Relaxed structures from a DFT study of the etch step (*O)2SiF2 + COF2(g) → (*O)SiF3 + *OCOF (COF2 breaking the Si-O back bond; once the site has reacted with 1 HF) on α-cristobalite SiO2(101) with 4.9 single silanols per nm²

They can include metastable forms, forms that only their symmetry keeps from distorting, and reference structures, such as a clean host or a free molecule. Many lattices were held, and may come from another functional. Learned potentials proposed many of the starting structures, and made any amorphous part.

A slab (1 C, 4 F, 16 H, 64 O and 32 Si atoms), relaxed in r2SCAN+rVV10 with the first 40 atoms held:
117
Lattice="12.8567 0 0 -2.0524 12.6918 0 0 0 22.5" pbc="T T F"
H 7.08 2.814 6
H 3.353 5.987 6
H -0.375 9.16 6
H 8.755 12.333 6
H 1.73 0.184 6.474
H 10.859 3.357 6.474
H 7.132 6.53 6.474
H 3.405 9.703 6.474
O 5.86 1.102 7.332
O 2.133 4.275 7.332
O 11.262 7.448 7.332
O 7.535 10.621 7.332
Si 6.589 2.542 7.355
Si 2.862 5.715 7.355
Si -0.866 8.888 7.355
Si 8.264 12.061 7.355
Si 2.254 0.295 7.843
O 9.267 0.518 7.774
Si 11.383 3.467 7.843
O 5.539 3.691 7.774
Si 7.656 6.64 7.843
O 1.812 6.864 7.774
Si 3.929 9.813 7.843
O 10.941 10.037 7.774
O 0 2.816 7.898
O 9.129 5.989 7.898
O 5.402 9.162 7.898
O 1.675 12.335 7.898
Si 5.232 0.017 8.345
O 2.383 1.84 8.29
Si 1.505 3.19 8.345
O 11.512 5.013 8.29
Si 10.634 6.363 8.345
O 7.785 8.186 8.29
Si 6.907 9.536 8.345
O 4.058 11.358 8.29
O 7.806 2.577 8.414
O 4.078 5.75 8.414
O 0.351 8.923 8.414
O 9.481 12.096 8.414
Si 10.777 11.237 8.85
Si 9.106 1.716 8.853
O 10.408 2.671 8.867
Si 5.378 4.892 8.856
O 6.681 5.844 8.863
Si 1.65 8.062 8.85
O 2.95 9.023 8.866
O -0.772 12.19 8.865
O 1.557 3.929 9.768
O 10.668 7.035 9.812
O 6.951 10.156 9.826
O 5.201 0.62 9.867
O 5.207 4.292 10.349
O 1.447 7.46 10.335
O 10.55 10.673 10.343
O 8.935 1.137 10.367
O 0.283 2.173 11.154
Si 0.913 3.663 11.21
O 9.113 5.49 11.227
O 5.555 8.424 11.244
Si 4.457 0.408 11.278
Si 9.984 6.854 11.257
Si 6.229 9.898 11.251
O 1.627 11.693 11.298
O 5.045 10.96 11.491
O -0.201 4.779 11.552
O 9.032 8.107 11.593
O 3.496 1.636 11.671
Si 9.58 1.48 11.812
H 5.27 11.858 11.755
Si 5.716 4.488 11.88
Si 1.943 7.641 11.866
Si 11.059 10.877 11.865
O 11.046 0.849 12.006
O 9.675 3.067 12.056
O 7.198 3.874 12.096
O 3.422 7.04 12.07
O -0.378 10.13 12.057
O -1.538 12.437 12.206
Si 12.602 1.162 12.305
O 2.096 3.796 12.298
Si 8.724 4.355 12.315
O 5.809 6.041 12.277
O 2.024 9.209 12.251
O 5.677 0.361 12.421
O 11.147 6.793 12.383
Si 4.965 7.418 12.376
O 7.384 10.028 12.38
Si 1.15 10.554 12.357
Si -0.408 5.892 12.718
Si 3.314 2.845 12.762
O 4.692 3.679 12.84
O 0.893 6.851 12.817
Si 8.717 9.199 12.754
O 9.968 10.226 12.864
O 8.641 0.778 12.959
C 5.62 0.239 13.728
O -0.025 1.872 13.746
O 8.958 4.922 13.82
O 1.363 11.255 13.808
O 5.073 8.068 13.852
H 0.893 1.889 14.077
H 9.874 4.909 14.137
O -0.777 5.147 14.119
F 4.352 11.921 14.114
O 2.786 2.28 14.19
H 5.952 8.279 14.19
O 8.378 8.46 14.161
H -0.399 4.272 14.274
H 8.802 7.618 14.356
Si 8.962 0.6 14.53
O 5.052 0.909 14.529
H 3.43 1.708 14.638
H 1.465 10.695 14.582
F 10.266 1.384 14.911
F 7.109 11.788 14.908
F 7.797 1.202 15.383

A slab (1 C, 4 F, 16 H, 64 O and 32 Si atoms), relaxed in r2SCAN+rVV10 with the first 40 atoms held:
117
Lattice="12.8567 0 0 -2.0524 12.6918 0 0 0 22.5" pbc="T T F"
H 7.08 2.814 6
H 3.353 5.987 6
H -0.375 9.16 6
H 8.755 12.333 6
H 1.73 0.184 6.474
H 10.859 3.357 6.474
H 7.132 6.53 6.474
H 3.405 9.703 6.474
O 5.86 1.102 7.332
O 2.133 4.275 7.332
O 11.262 7.448 7.332
O 7.535 10.621 7.332
Si 6.589 2.542 7.355
Si 2.862 5.715 7.355
Si -0.866 8.888 7.355
Si 8.264 12.061 7.355
Si 2.254 0.294 7.843
O 9.266 0.518 7.774
Si 11.383 3.467 7.843
O 5.539 3.691 7.774
Si 7.656 6.64 7.843
O 1.812 6.864 7.774
Si 3.929 9.813 7.843
O 10.942 10.037 7.774
O 0 2.816 7.898
O 9.129 5.989 7.898
O 5.402 9.162 7.898
O 1.675 12.335 7.898
Si 5.232 0.017 8.345
O 2.383 1.84 8.29
Si 1.505 3.19 8.345
O 11.512 5.013 8.29
Si 10.634 6.363 8.345
O 7.785 8.186 8.29
Si 6.907 9.536 8.345
O 4.058 11.358 8.29
O 7.806 2.577 8.414
O 4.078 5.75 8.414
O 0.351 8.923 8.414
O 9.48 12.096 8.414
Si 9.1 1.717 8.842
Si 10.776 11.237 8.849
O 10.409 2.668 8.871
Si 5.379 4.891 8.856
O 6.682 5.846 8.866
Si 1.651 8.063 8.856
O 2.949 9.027 8.864
O -0.772 12.193 8.869
O 1.542 3.891 9.792
O 10.684 7.031 9.812
O 6.948 10.172 9.823
O 5.22 0.628 9.857
O 8.869 1.129 10.338
O 5.223 4.281 10.349
O 1.485 7.467 10.348
O 10.561 10.659 10.337
O 9.354 5.292 11.213
Si 4.62 0.456 11.333
Si 1.043 3.647 11.298
Si 10.068 6.743 11.27
O 5.619 8.447 11.291
Si 6.32 9.902 11.291
O 0.543 2.119 11.386
O 11.189 0.793 11.535
O 1.945 11.698 11.549
Si 9.689 1.332 11.712
O 3.601 1.628 11.749
O -0.106 4.708 11.689
O 9.008 7.894 11.656
O 5.193 11.002 11.654
Si 5.821 4.473 11.849
Si -1.688 10.771 11.833
H 5.512 11.899 11.809
Si 2.039 7.638 11.866
O -0.209 10.131 11.865
O 7.301 3.847 11.996
O 3.513 7.005 12.026
O 9.711 2.867 12.185
O 5.915 6.028 12.238
O 5.979 0.74 12.324
Si 12.608 1.029 12.268
O 2.29 3.875 12.299
Si 8.834 4.223 12.316
O 2.154 9.193 12.274
O -1.515 12.318 12.288
O 11.255 6.775 12.368
Si 5.043 7.387 12.378
O 7.55 9.988 12.351
Si 1.253 10.518 12.443
O 8.98 0.389 12.838
Si 3.443 2.873 12.805
Si -0.304 5.905 12.775
O 1.009 6.84 12.831
Si 8.821 9.074 12.759
O 10.168 9.972 12.817
O 4.863 3.644 12.865
C 5.87 0.851 13.617
O 12.355 1.593 13.773
O 9 4.847 13.806
O 5.139 7.974 13.88
O 1.097 10.989 13.976
F 6.872 1.56 14.117
H 9.89 4.81 14.186
O -0.696 5.282 14.229
H 6.016 8.169 14.233
O 8.426 8.438 14.202
O 5.009 0.424 14.34
O 2.957 2.365 14.261
H 1.762 11.605 14.31
Si 7.217 12.594 14.338
H 0.054 1.236 14.472
H 8.866 7.626 14.473
F 8.553 11.782 14.456
H -0.118 4.612 14.606
H 3.522 1.73 14.714
F 6.023 11.686 14.79
F 9.384 1.115 15.323
